Relaxed structures from a DFT study of these cases:
- the reaction O-H* + HfCp2Cl2 → O-Hf(C5H5)Cl2* + CpH (HfCp2Cl2 = dichlorobis(cyclopentadienyl)hafnium) on amorphous SiO2 with 4.1 OH per nm²
- the reaction O-H* + HfCp2Cl2 → O-Hf(C5H5)2Cl* + HCl (HfCp2Cl2 = dichlorobis(cyclopentadienyl)hafnium) on amorphous SiO2 with 4.1 OH per nm²
- dichlorobis(cyclopentadienyl)hafnium adsorbed on amorphous SiO2 with 4.1 OH per nm²

They can include metastable forms and reference structures, such as a clean host or a free molecule. Learned potentials proposed many of the starting structures, and made any amorphous part.

A slab (C10ClH21HfO60Si29), relaxed in r2SCAN+rVV10 with the first 34 atoms held:
122
Lattice="12.0481 0 0 -0.1842 12.0409 0 0 0 32.5" pbc="T T F"
H 6.495 8.504 6
H 1.397 2.37 6.221
H 5.891 4.253 6.189
H 11.44 11.547 6.236
O 0.269 11.59 6.618
O 0.771 2.226 6.933
O 8.161 3.645 7.092
H 10.634 4.226 7.212
Si 6.606 3.958 7.436
Si 6.571 8.685 7.449
Si 0.771 0.764 7.654
O 7.192 10.182 7.744
H 2.94 4.14 7.884
Si 9.444 3.98 8.027
O 5.941 2.668 8.148
O 7.549 7.546 8.092
O 5.076 8.57 8.086
O 2.237 0.405 8.21
O 6.488 5.182 8.481
O 9.145 0.083 8.704
O 11.695 0.874 8.784
O 9.067 5.368 8.81
O 3.884 10.753 8.875
O 9.703 2.679 8.951
Si 7.654 6.183 8.968
Si 7.948 10.878 9
Si 3.326 0.06 9.346
Si 10.2 1.178 9.301
Si 4.285 9.267 9.312
O 8.806 9.659 9.647
O 2.968 8.441 9.835
O 6.863 11.426 10.101
O 5.329 9.28 10.562
O 2.308 11.819 10.685
Si 3.011 4.293 9.331
O 2.981 5.887 9.482
O 4.47 1.167 9.662
Si 5.366 2.517 9.67
O 4.384 3.751 9.987
O 1.805 3.567 10.14
O 7.318 6.422 10.533
Si 2.837 7.026 10.587
O 6.535 2.626 10.806
O 10.361 1.1 10.903
Si 9.202 9.47 11.21
O 1.398 6.807 11.311
O 10.694 9.989 11.472
O 11.738 3.282 11.567
O 4.13 7.032 11.58
Si 1.307 3.31 11.661
O 9.002 7.959 11.71
Si 7.114 11.491 11.703
O 9.053 3.177 11.793
Si 10.464 2.36 11.925
Si 4.963 8.401 11.912
O 7.977 0.861 12.024
Si 7.615 2.433 12.006
Si 7.658 7.08 11.963
Si 2.016 0.286 12.141
O 8.189 10.362 12.103
O 1.955 1.918 12.223
O 0.338 11.789 12.368
O 6.409 7.993 12.493
O 1.724 4.577 12.619
O 5.878 11.327 12.732
Si 1.189 6.118 12.775
O 3.975 9.265 12.849
Si 11.447 10.558 12.78
O 7.953 6.039 13.154
O 0.274 9.309 13.309
O 2.774 11.633 13.267
O 10.749 1.811 13.414
O 11.755 6.086 13.438
O 7.126 2.745 13.516
O 1.987 7.172 13.74
O 10.374 11.183 13.854
Si 3.38 10.287 13.955
Si 10.312 0.657 14.449
Si 1.187 8.466 14.359
H 8 10.337 14.426
Si 5.967 11.27 14.385
Si 8.301 6.428 14.707
O 9.741 7.191 14.718
O 8.764 0.934 14.793
Si 7.398 1.844 14.867
H 1.407 3.982 14.889
Si 11.232 6.6 14.923
O 2.288 9.519 14.881
O 7.14 10.239 14.853
O 4.581 10.681 14.941
O 6.25 0.716 14.97
H 7.036 8.248 15.171
O 7.157 7.315 15.399
O 0.153 7.825 15.42
O 8.489 5.054 15.565
O 11.246 0.82 15.772
C 1.75 4.008 15.91
H 9.413 4.95 15.867
H 7.628 3.694 16.034
O 11.207 5.409 15.998
H 2.593 6.058 16.13
O 7.349 2.764 16.169
H 11.356 0.031 16.308
H 1.151 2.001 16.63
C 2.367 5.096 16.563
C 1.602 2.957 16.84
H 9.73 2.833 17.08
Hf 0.131 4.774 17.67
C 2.636 4.704 17.898
C 10.174 3.292 17.95
C 2.167 3.388 18.072
H 9.05 5.21 18.163
C 9.807 4.534 18.531
H 11.694 1.792 18.555
Cl 0.513 6.939 18.63
C 11.208 2.737 18.733
H 3.089 5.324 18.655
H 2.228 2.807 18.979
C 10.617 4.741 19.663
C 11.498 3.642 19.785
H 10.605 5.612 20.297
H 0.197 3.511 20.553

A slab (H12O60Si29), relaxed in r2SCAN+rVV10 with the first 34 atoms held:
101
Lattice="12.0481 0 0 -0.1842 12.0409 0 0 0 32.5" pbc="T T F"
H 6.495 8.504 6
H 1.397 2.37 6.221
H 5.891 4.253 6.189
H 11.44 11.547 6.236
O 0.269 11.59 6.618
O 0.771 2.226 6.933
O 8.161 3.645 7.092
H 10.634 4.226 7.212
Si 6.606 3.958 7.436
Si 6.571 8.685 7.449
Si 0.771 0.764 7.654
O 7.192 10.182 7.744
H 2.94 4.14 7.884
Si 9.444 3.98 8.027
O 5.941 2.668 8.148
O 7.549 7.546 8.092
O 5.076 8.57 8.086
O 2.237 0.405 8.21
O 6.488 5.182 8.481
O 9.145 0.083 8.704
O 11.695 0.874 8.784
O 9.067 5.368 8.81
O 3.884 10.753 8.875
O 9.703 2.679 8.951
Si 7.654 6.183 8.968
Si 7.948 10.878 9
Si 3.326 0.06 9.346
Si 10.2 1.178 9.301
Si 4.285 9.267 9.312
O 8.806 9.659 9.647
O 2.968 8.441 9.835
O 6.863 11.426 10.101
O 5.329 9.28 10.562
O 2.308 11.819 10.685
Si 3.016 4.297 9.33
O 3.013 5.892 9.456
O 4.471 1.164 9.661
Si 5.363 2.516 9.668
O 4.388 3.751 9.988
O 1.813 3.586 10.153
O 7.313 6.423 10.531
Si 2.848 7.019 10.572
O 6.525 2.616 10.813
O 10.339 1.092 10.903
Si 9.198 9.467 11.215
O 1.407 6.781 11.274
O 11.732 3.273 11.534
O 10.68 9.994 11.503
O 4.137 7.026 11.572
Si 1.301 3.312 11.669
O 8.996 7.956 11.712
Si 7.106 11.485 11.702
O 9.041 3.181 11.761
Si 10.454 2.368 11.905
Si 4.961 8.397 11.911
Si 7.614 2.437 12.001
Si 7.653 7.075 11.964
Si 2.005 0.279 12.142
O 7.949 0.859 12.069
O 8.179 10.359 12.104
O 1.947 1.913 12.221
O 0.325 11.789 12.369
O 6.408 7.995 12.495
O 1.691 4.572 12.64
Si 1.169 6.122 12.747
O 5.859 11.304 12.717
Si 11.423 10.575 12.815
O 3.971 9.254 12.852
O 7.932 6.019 13.144
O 11.708 6.152 13.337
O 2.757 11.613 13.267
O 10.713 1.84 13.399
O 0.229 9.326 13.371
O 7.151 2.774 13.525
O 1.963 7.177 13.708
O 10.349 11.233 13.87
Si 3.356 10.265 13.958
Si 1.159 8.444 14.374
H 7.99 10.304 14.408
Si 5.951 11.239 14.362
Si 10.336 0.701 14.476
Si 8.261 6.379 14.713
O 9.695 7.151 14.728
Si 7.392 1.83 14.834
O 7.134 10.238 14.85
O 6.254 0.7 14.934
O 8.798 1.024 14.885
Si 11.196 6.568 14.855
O 2.277 9.487 14.888
O 4.564 10.678 14.938
H 7.002 8.202 15.179
O 7.108 7.266 15.396
O 0.138 7.747 15.419
O 8.522 5.028 15.558
O 11.319 0.77 15.754
H 7.844 4.386 15.827
O 11.257 5.291 15.84
H 10.373 4.923 15.999
O 7.225 2.817 16.121
H 11.456 1.616 16.184
H 6.722 2.491 16.869

A slab (C5Cl2H16HfO60Si29), relaxed in r2SCAN+rVV10 with the first 34 atoms held:
113
Lattice="12.0481 0 0 -0.1842 12.0409 0 0 0 32.5" pbc="T T F"
H 6.495 8.504 6
H 1.397 2.37 6.221
H 5.891 4.253 6.189
H 11.44 11.547 6.236
O 0.269 11.59 6.618
O 0.771 2.226 6.933
O 8.161 3.645 7.092
H 10.634 4.226 7.212
Si 6.606 3.958 7.436
Si 6.571 8.685 7.449
Si 0.771 0.764 7.654
O 7.192 10.182 7.744
H 2.94 4.14 7.884
Si 9.444 3.98 8.027
O 5.941 2.668 8.148
O 7.549 7.546 8.092
O 5.076 8.57 8.086
O 2.237 0.405 8.21
O 6.488 5.182 8.481
O 9.145 0.083 8.704
O 11.695 0.874 8.784
O 9.067 5.368 8.81
O 3.884 10.753 8.875
O 9.703 2.679 8.951
Si 7.654 6.183 8.968
Si 7.948 10.878 9
Si 3.326 0.06 9.346
Si 10.2 1.178 9.301
Si 4.285 9.267 9.312
O 8.806 9.659 9.647
O 2.968 8.441 9.835
O 6.863 11.426 10.101
O 5.329 9.28 10.562
O 2.308 11.819 10.685
Si 2.998 4.29 9.331
O 2.99 5.886 9.462
O 4.476 1.165 9.665
Si 5.362 2.523 9.673
O 4.374 3.75 9.986
O 1.796 3.571 10.152
O 7.313 6.434 10.529
Si 2.848 7.019 10.575
O 6.515 2.663 10.834
O 10.325 1.075 10.903
Si 9.214 9.485 11.211
O 1.415 6.791 11.295
O 10.709 9.981 11.477
O 11.737 3.223 11.582
O 4.145 7.022 11.565
Si 1.305 3.289 11.676
O 8.998 7.975 11.718
Si 7.102 11.477 11.707
O 9.053 3.167 11.784
Si 10.451 2.322 11.939
Si 7.642 7.117 11.946
Si 4.947 8.406 11.909
Si 7.61 2.449 12.017
Si 2.017 0.274 12.144
O 7.9 0.871 12.051
O 8.216 10.392 12.1
O 1.979 1.906 12.226
O 0.335 11.786 12.344
O 6.401 8.025 12.488
O 1.703 4.557 12.632
Si 1.174 6.098 12.749
O 5.864 11.257 12.727
O 3.936 9.24 12.844
Si 11.478 10.537 12.785
O 7.905 6.073 13.147
O 11.696 6.128 13.306
O 0.311 9.281 13.281
O 2.749 11.599 13.278
O 10.682 1.762 13.426
O 7.21 2.779 13.574
O 1.963 7.118 13.751
O 10.456 11.149 13.9
Si 3.337 10.245 13.965
Si 1.159 8.413 14.365
Si 5.922 11.25 14.378
Si 10.319 0.6 14.492
O 8.722 0.741 14.738
Si 8.178 6.484 14.706
H 7.644 4.348 14.813
Si 11.227 6.494 14.841
O 9.693 6.996 14.826
H 8.008 10.587 14.794
O 6.188 0.73 14.897
Si 7.442 1.744 14.86
O 2.267 9.458 14.9
O 7.107 10.27 14.923
O 4.549 10.648 14.938
H 7.133 8.454 15.201
O 7.131 7.494 15.365
O 0.08 7.761 15.379
O 7.929 5.024 15.457
O 11.447 5.155 15.708
O 11.154 0.752 15.855
O 7.547 2.64 16.151
H 4.987 4.797 16.519
H 10.838 1.339 16.551
H 11.082 5.182 16.606
Hf 7.868 4.057 17.504
C 5.462 4.653 17.48
H 5.22 2.468 17.833
Cl 9.389 5.921 17.921
H 6.231 6.686 17.953
C 5.577 3.427 18.176
C 6.107 5.654 18.243
Cl 9.378 2.565 18.6
C 6.3 3.669 19.369
C 6.621 5.047 19.412
H 6.578 2.929 20.103
H 7.201 5.54 20.176

A slab (C5Cl2H16HfO60Si29), relaxed in r2SCAN+rVV10 with the first 34 atoms held:
113
Lattice="12.0481 0 0 -0.1842 12.0409 0 0 0 32.5" pbc="T T F"
H 6.495 8.504 6
H 1.397 2.37 6.221
H 5.891 4.253 6.189
H 11.44 11.547 6.236
O 0.269 11.59 6.618
O 0.771 2.226 6.933
O 8.161 3.645 7.092
H 10.634 4.226 7.212
Si 6.606 3.958 7.436
Si 6.571 8.685 7.449
Si 0.771 0.764 7.654
O 7.192 10.182 7.744
H 2.94 4.14 7.884
Si 9.444 3.98 8.027
O 5.941 2.668 8.148
O 7.549 7.546 8.092
O 5.076 8.57 8.086
O 2.237 0.405 8.21
O 6.488 5.182 8.481
O 9.145 0.083 8.704
O 11.695 0.874 8.784
O 9.067 5.368 8.81
O 3.884 10.753 8.875
O 9.703 2.679 8.951
Si 7.654 6.183 8.968
Si 7.948 10.878 9
Si 3.326 0.06 9.346
Si 10.2 1.178 9.301
Si 4.285 9.267 9.312
O 8.806 9.659 9.647
O 2.968 8.441 9.835
O 6.863 11.426 10.101
O 5.329 9.28 10.562
O 2.308 11.819 10.685
Si 3 4.29 9.331
O 2.996 5.887 9.459
O 4.476 1.164 9.665
Si 5.363 2.522 9.673
O 4.374 3.748 9.986
O 1.796 3.575 10.152
O 7.315 6.432 10.531
Si 2.849 7.018 10.572
O 6.516 2.663 10.832
O 10.325 1.075 10.903
Si 9.21 9.485 11.213
O 1.413 6.787 11.286
O 10.705 9.982 11.478
O 11.737 3.224 11.579
O 4.143 7.022 11.566
Si 1.305 3.29 11.675
O 8.996 7.975 11.722
Si 7.1 11.479 11.707
O 9.054 3.168 11.783
Si 10.452 2.322 11.938
Si 7.641 7.115 11.95
Si 4.946 8.405 11.908
Si 7.61 2.45 12.016
Si 2.016 0.275 12.143
O 7.902 0.872 12.05
O 8.211 10.391 12.101
O 1.978 1.907 12.225
O 0.333 11.788 12.342
O 6.399 8.024 12.489
O 1.701 4.558 12.632
Si 1.171 6.099 12.743
O 5.859 11.266 12.724
O 3.937 9.241 12.845
Si 11.475 10.54 12.784
O 7.9 6.074 13.155
O 11.692 6.131 13.298
O 0.308 9.285 13.281
O 2.746 11.599 13.278
O 10.684 1.765 13.426
O 7.207 2.781 13.571
O 1.958 7.122 13.743
O 10.454 11.152 13.9
Si 3.336 10.246 13.965
Si 1.157 8.415 14.362
Si 5.92 11.257 14.374
Si 10.32 0.603 14.493
O 8.723 0.745 14.735
Si 8.172 6.49 14.714
H 7.607 4.361 14.841
Si 11.229 6.489 14.837
O 9.694 6.983 14.831
H 8.01 10.589 14.762
O 6.188 0.735 14.898
Si 7.444 1.748 14.856
O 2.268 9.456 14.899
O 7.109 10.279 14.913
O 4.549 10.651 14.938
H 7.141 8.472 15.196
O 7.137 7.513 15.368
O 0.079 7.757 15.375
O 7.901 5.038 15.479
O 11.462 5.144 15.693
O 11.153 0.755 15.856
O 7.555 2.646 16.146
H 10.832 1.342 16.551
H 11.114 5.166 16.598
H 4.938 4.354 16.731
Hf 7.942 4.035 17.508
C 5.494 4.36 17.657
Cl 9.417 5.937 17.913
H 6.06 6.503 17.883
H 5.541 2.205 18.214
C 6.08 5.494 18.268
C 5.808 3.226 18.441
Cl 9.569 2.557 18.46
C 6.747 5.061 19.438
C 6.587 3.66 19.542
H 7.323 5.685 20.103
H 7.003 3.029 20.312

A slab (C10Cl2H22HfO60Si29), relaxed in r2SCAN+rVV10 with the first 34 atoms held:
124
Lattice="12.0481 0 0 -0.1842 12.0409 0 0 0 32.5" pbc="T T F"
H 6.495 8.504 6
H 1.397 2.37 6.221
H 5.891 4.253 6.189
H 11.44 11.547 6.236
O 0.269 11.591 6.618
O 0.771 2.226 6.933
O 8.161 3.645 7.092
H 10.633 4.226 7.212
Si 6.606 3.958 7.436
Si 6.571 8.685 7.449
Si 0.771 0.764 7.654
O 7.192 10.182 7.744
H 2.94 4.14 7.884
Si 9.444 3.98 8.027
O 5.941 2.668 8.148
O 7.549 7.546 8.092
O 5.076 8.57 8.086
O 2.237 0.405 8.21
O 6.488 5.182 8.481
O 9.145 0.083 8.704
O 11.695 0.874 8.784
O 9.067 5.368 8.81
O 3.884 10.753 8.875
O 9.703 2.679 8.951
Si 7.654 6.183 8.968
Si 7.948 10.878 9.001
Si 3.326 0.06 9.347
Si 10.2 1.178 9.301
Si 4.285 9.267 9.312
O 8.806 9.659 9.647
O 2.968 8.441 9.835
O 6.863 11.426 10.101
O 5.329 9.28 10.562
O 2.308 11.819 10.685
Si 3.024 4.302 9.33
O 3.021 5.896 9.467
O 4.471 1.165 9.663
Si 5.369 2.514 9.672
O 4.392 3.749 9.988
O 1.815 3.604 10.157
O 7.309 6.421 10.532
Si 2.851 7.024 10.581
O 6.529 2.617 10.819
O 10.355 1.091 10.901
Si 9.191 9.46 11.214
O 1.41 6.79 11.289
O 11.733 3.278 11.535
O 10.68 9.981 11.483
O 4.13 7.04 11.591
Si 1.298 3.321 11.666
O 8.994 7.948 11.711
Si 7.112 11.489 11.704
O 9.055 3.182 11.754
Si 10.462 2.362 11.908
Si 4.964 8.407 11.917
O 7.98 0.857 12.032
Si 7.629 2.432 12.001
Si 7.647 7.073 11.966
Si 1.997 0.287 12.132
O 8.172 10.35 12.105
O 1.949 1.922 12.214
O 0.317 11.799 12.346
O 6.409 8.002 12.496
O 1.671 4.576 12.656
O 5.87 11.346 12.734
Si 1.163 6.13 12.757
Si 11.431 10.57 12.784
O 3.985 9.275 12.864
O 7.912 6.022 13.154
O 11.699 6.172 13.35
O 0.272 9.331 13.314
O 2.745 11.631 13.266
O 10.737 1.833 13.401
O 7.202 2.749 13.532
O 1.959 7.174 13.735
O 10.364 11.202 13.849
Si 3.361 10.291 13.959
Si 1.163 8.469 14.361
Si 5.952 11.286 14.383
Si 10.362 0.672 14.464
H 2.947 2.036 14.53
H 7.988 10.357 14.486
Si 8.231 6.407 14.719
O 9.659 7.209 14.705
O 8.807 0.929 14.828
Si 11.158 6.638 14.842
Si 7.449 1.822 14.857
Cl 4.719 4.291 14.944
O 2.287 9.5 14.888
O 7.108 10.251 14.868
O 4.552 10.73 14.945
O 6.259 0.739 14.971
H 1.026 3.843 15.078
H 6.996 8.248 15.168
O 7.083 7.312 15.397
O 0.113 7.81 15.403
C 2.48 2.19 15.487
O 8.531 5.093 15.599
O 11.327 0.741 15.75
C 1.485 3.161 15.776
H 7.945 4.328 15.779
H 3.382 6.848 15.808
O 11.22 5.394 15.878
H 11.785 1.557 15.975
H 10.333 5.011 16.01
O 7.479 2.786 16.153
C 2.806 1.526 16.68
H 3.559 0.762 16.791
H 6.738 2.754 16.79
C 3.338 6.428 16.8
Hf 3.498 3.945 16.975
H 1.167 6.013 17.086
C 1.176 3.063 17.16
H 5.483 6.384 17.376
C 2.179 5.967 17.459
C 4.455 6.176 17.633
C 2.01 2.072 17.722
H 0.449 3.666 17.68
Cl 5.238 2.788 18.243
C 2.582 5.427 18.714
H 2.039 1.776 18.76
C 3.982 5.581 18.822
H 1.929 5.002 19.462
H 4.591 5.25 19.647

A slab (H12O60Si29), relaxed in r2SCAN+rVV10 with the first 34 atoms held:
101
Lattice="12.0481 0 0 -0.1842 12.0409 0 0 0 32.5" pbc="T T F"
H 6.495 8.504 6
H 1.397 2.37 6.221
H 5.891 4.253 6.189
H 11.44 11.547 6.236
O 0.269 11.591 6.618
O 0.771 2.226 6.933
O 8.161 3.645 7.092
H 10.633 4.226 7.212
Si 6.606 3.958 7.436
Si 6.571 8.685 7.449
Si 0.771 0.764 7.654
O 7.192 10.182 7.744
H 2.94 4.14 7.884
Si 9.444 3.98 8.027
O 5.941 2.668 8.148
O 7.549 7.546 8.092
O 5.076 8.57 8.086
O 2.237 0.405 8.21
O 6.488 5.182 8.481
O 9.145 0.083 8.704
O 11.695 0.874 8.784
O 9.067 5.368 8.81
O 3.884 10.753 8.875
O 9.703 2.679 8.951
Si 7.654 6.183 8.968
Si 7.948 10.878 9.001
Si 3.326 0.06 9.347
Si 10.2 1.178 9.301
Si 4.285 9.267 9.312
O 8.806 9.659 9.647
O 2.968 8.441 9.835
O 6.863 11.426 10.101
O 5.329 9.28 10.562
O 2.308 11.819 10.685
Si 3.016 4.297 9.329
O 3.014 5.893 9.456
O 4.472 1.164 9.66
Si 5.363 2.515 9.667
O 4.388 3.75 9.987
O 1.813 3.588 10.153
O 7.313 6.423 10.531
Si 2.849 7.019 10.572
O 6.524 2.616 10.814
O 10.337 1.092 10.903
Si 9.199 9.467 11.214
O 1.407 6.781 11.274
O 11.731 3.271 11.535
O 10.682 9.995 11.502
O 4.137 7.026 11.572
Si 1.3 3.312 11.669
O 8.996 7.956 11.712
Si 7.106 11.483 11.703
O 9.039 3.181 11.76
Si 10.453 2.368 11.905
Si 4.961 8.398 11.91
Si 7.612 2.437 12.002
Si 7.653 7.076 11.964
Si 2.006 0.28 12.142
O 7.946 0.858 12.072
O 8.182 10.361 12.104
O 1.948 1.914 12.219
O 0.326 11.789 12.371
O 6.408 7.996 12.494
O 1.69 4.572 12.641
Si 1.169 6.122 12.747
O 5.858 11.298 12.715
Si 11.425 10.574 12.815
O 3.969 9.254 12.85
O 7.934 6.023 13.146
O 11.708 6.156 13.336
O 2.759 11.615 13.268
O 10.709 1.84 13.399
O 0.231 9.324 13.369
O 7.151 2.773 13.528
O 1.964 7.178 13.708
O 10.351 11.229 13.871
Si 3.357 10.265 13.958
Si 1.161 8.444 14.375
H 7.992 10.3 14.407
Si 5.953 11.232 14.36
Si 10.338 0.698 14.476
Si 8.263 6.387 14.714
O 9.698 7.159 14.727
Si 7.395 1.824 14.832
O 7.135 10.228 14.845
O 6.26 0.691 14.931
O 8.798 1.012 14.888
Si 11.197 6.571 14.854
O 2.278 9.488 14.888
O 4.566 10.673 14.937
H 7.004 8.212 15.178
O 7.11 7.276 15.395
O 0.141 7.748 15.421
O 8.527 5.04 15.563
O 11.323 0.776 15.752
H 7.853 4.384 15.812
O 11.255 5.293 15.839
H 10.369 4.928 15.995
H 11.499 1.633 16.144
O 7.219 2.827 16.104
H 6.968 2.452 16.95
